Relaxed structures: Pm-3m CsBr(110) on I41/amd HfSiO4(100)

3 cells of CsBr(110) on 2 of HfSiO4(100), with [1-10] along [001]; the film is strained by +2.4% and −1.3% in the plane and −0.1% along its normal. The learned potential PET-MAD placed the film on the substrate, for up to three pairs of terminations. DFT then relaxed up to 6 Å on each side of the interface, with the rest of the substrate held and the rest of the film rigid, and the same atoms of each slab alone.

The interface (18 Br, 18 Cs, 24 Hf, 96 O and 24 Si atoms), relaxed in r2SCAN+rVV10:
180
Lattice="5.9625 0 0 0 13.114 0 0 0 50.4" pbc="T T F"
O 5.711 0 7.111
O 4.722 3.277 7.111
O 5.711 6.557 7.111
O 4.722 9.834 7.111
O 3.362 1.182 8.165
O 1.109 2.094 8.163
Si 5.926 3.277 8.168
O 1.108 4.462 8.162
O 3.361 5.371 8.163
Si 4.507 6.555 8.168
O 3.362 7.739 8.165
O 1.109 8.651 8.163
Si 5.926 9.834 8.168
O 1.108 11.019 8.162
O 3.361 11.928 8.163
Si 4.507 13.112 8.168
Hf 1.419 -0.001 8.345
Hf 3.05 3.277 8.345
Hf 1.419 6.556 8.345
Hf 3.05 9.835 8.345
O 4.947 3.279 9.517
O 5.487 6.555 9.517
O 4.947 9.836 9.517
O 5.487 13.112 9.517
O 2.587 3.279 10.364
O 1.883 6.555 10.365
O 2.587 9.836 10.364
O 1.883 13.112 10.365
Si 2.972 -0.001 11.576
Hf 5.941 0 11.568
O 4.043 1.214 11.58
O 0.427 2.063 11.58
Si 1.5 3.277 11.577
Hf 4.493 3.279 11.568
O 0.428 4.492 11.581
O 4.044 5.342 11.58
Si 2.972 6.556 11.576
Hf 5.941 6.557 11.568
O 4.043 7.771 11.58
O 0.427 8.62 11.58
Si 1.5 9.834 11.577
Hf 4.493 9.836 11.568
O 0.428 11.049 11.581
O 4.044 11.899 11.58
O 1.904 0 12.792
O 2.567 3.279 12.792
O 1.904 6.557 12.792
O 2.567 9.835 12.792
O 5.549 0 13.644
O 4.886 3.279 13.644
O 5.549 6.557 13.644
O 4.886 9.835 13.644
Hf 1.491 0 14.857
Si 4.472 0 14.857
O 3.395 1.213 14.857
O 1.077 2.065 14.857
Si 0 3.279 14.857
Hf 2.981 3.279 14.857
O 1.077 4.492 14.857
O 3.395 5.344 14.857
Hf 1.491 6.557 14.857
Si 4.472 6.557 14.857
O 3.395 7.77 14.857
O 1.077 8.622 14.857
Si 0 9.835 14.857
Hf 2.981 9.835 14.857
O 1.077 11.049 14.857
O 3.395 11.901 14.857
O 5.549 0 16.07
O 4.886 3.279 16.07
O 5.549 6.557 16.07
O 4.886 9.835 16.07
O 1.904 0 16.922
O 2.567 3.279 16.922
O 1.904 6.557 16.922
O 2.567 9.835 16.922
Hf 0 0 18.135
Si 2.981 0 18.135
O 4.058 1.213 18.135
O 0.414 2.065 18.135
Si 1.491 3.279 18.135
Hf 4.472 3.279 18.135
O 0.414 4.492 18.135
O 4.058 5.344 18.135
Hf 0 6.557 18.135
Si 2.981 6.557 18.135
O 4.058 7.77 18.135
O 0.414 8.622 18.135
Si 1.491 9.835 18.135
Hf 4.472 9.835 18.135
O 0.414 11.049 18.135
O 4.058 11.901 18.135
O 1.904 0 19.349
O 2.567 3.279 19.349
O 1.904 6.557 19.349
O 2.567 9.835 19.349
O 5.549 0 20.201
O 4.886 3.279 20.201
O 5.549 6.557 20.201
O 4.886 9.835 20.201
Si 4.47 -0.001 21.404
O 3.406 1.217 21.401
O 1.065 2.061 21.401
Si 0.002 3.28 21.404
Hf 2.972 3.285 21.401
O 1.067 4.497 21.405
O 3.41 5.345 21.422
Hf 1.505 6.563 21.432
Si 4.49 6.558 21.434
O 3.409 7.77 21.425
O 1.063 8.622 21.425
Hf 2.968 9.829 21.431
Si 5.945 9.834 21.433
O 1.062 11.047 21.422
O 3.405 11.895 21.405
Hf 1.5 13.108 21.4
O 4.875 3.281 22.616
O 5.559 13.112 22.615
O 5.568 6.561 22.657
O 4.867 9.831 22.657
O 2.523 3.289 23.432
O 1.95 13.104 23.43
O 1.932 6.57 23.49
O 2.54 9.821 23.488
Hf 0.026 0.006 24.62
Hf 4.446 3.272 24.623
Si 2.944 0.015 24.735
O 4.079 1.195 24.701
O 0.394 2.083 24.699
Si 1.529 3.262 24.736
O 4.084 5.349 24.696
Hf 0.042 6.548 24.743
Hf 4.431 9.845 24.741
O 0.389 11.044 24.693
O 0.394 4.448 24.821
Si 2.966 6.542 24.77
O 4.076 7.752 24.831
O 0.397 8.642 24.833
Si 1.507 9.851 24.769
O 4.078 11.944 24.816
O 1.756 0.038 25.821
O 2.716 3.238 25.823
O 1.831 6.5 25.907
O 2.644 9.894 25.904
Br 5.18 6.164 27.677
Br 5.258 10.256 27.68
Br 5.222 1.662 28.022
Cs 2.236 8.208 28.215
Cs 2.105 4.027 28.369
Cs 2.377 12.41 28.377
Cs 5.194 3.813 31.137
Cs 5.222 8.214 31.081
Cs 5.251 12.616 31.139
Br 2.241 1.658 31.231
Br 2.24 6.069 31.259
Br 2.242 10.358 31.258
Br 5.223 1.657 34.181
Cs 2.241 3.843 34.181
Br 5.223 6.029 34.181
Cs 2.241 8.214 34.181
Br 5.223 10.4 34.181
Cs 2.241 12.585 34.181
Br 2.241 1.657 37.198
Cs 5.223 3.843 37.198
Br 2.241 6.029 37.198
Cs 5.223 8.214 37.198
Br 2.241 10.4 37.198
Cs 5.223 12.585 37.198
Br 5.217 1.654 40.229
Cs 2.253 3.85 40.226
Br 5.217 6.025 40.229
Cs 2.253 8.222 40.226
Br 5.217 10.396 40.229
Cs 2.253 12.593 40.226
Br 2.239 1.655 43.245
Cs 5.222 3.845 43.23
Br 2.239 6.027 43.245
Cs 5.222 8.216 43.23
Br 2.239 10.398 43.245
Cs 5.222 12.587 43.23

The strained slab of Pm-3m CsBr(110) alone (18 Br and 18 Cs atoms), relaxed in r2SCAN+rVV10:
36
Lattice="5.9625 0 0 0 13.114 0 0 0 28.8" pbc="T T F"
Br 5.215 1.664 6.833
Cs 2.241 3.846 6.84
Br 5.213 6.034 6.831
Cs 2.236 8.229 6.842
Br 5.221 10.403 6.847
Cs 2.238 12.596 6.862
Br 2.244 6.015 9.849
Br 2.252 1.649 9.852
Cs 5.231 3.837 9.869
Cs 5.232 8.199 9.864
Br 2.247 10.388 9.86
Cs 5.232 12.581 9.864
Br 5.234 1.653 12.905
Cs 2.253 3.838 12.905
Br 5.234 6.024 12.905
Cs 2.253 8.21 12.905
Br 5.234 10.395 12.905
Cs 2.253 12.581 12.905
Br 2.253 1.653 15.922
Cs 5.234 3.838 15.922
Br 2.253 6.024 15.922
Cs 5.234 8.21 15.922
Br 2.253 10.395 15.922
Cs 5.234 12.581 15.922
Cs 2.264 3.846 18.95
Cs 2.264 8.217 18.95
Cs 2.264 12.588 18.95
Br 5.228 1.649 18.953
Br 5.228 6.02 18.953
Br 5.228 10.392 18.953
Br 2.25 1.651 21.969
Cs 5.234 3.84 21.954
Br 2.25 6.022 21.969
Cs 5.234 8.211 21.954
Br 2.25 10.393 21.969
Cs 5.234 12.582 21.954
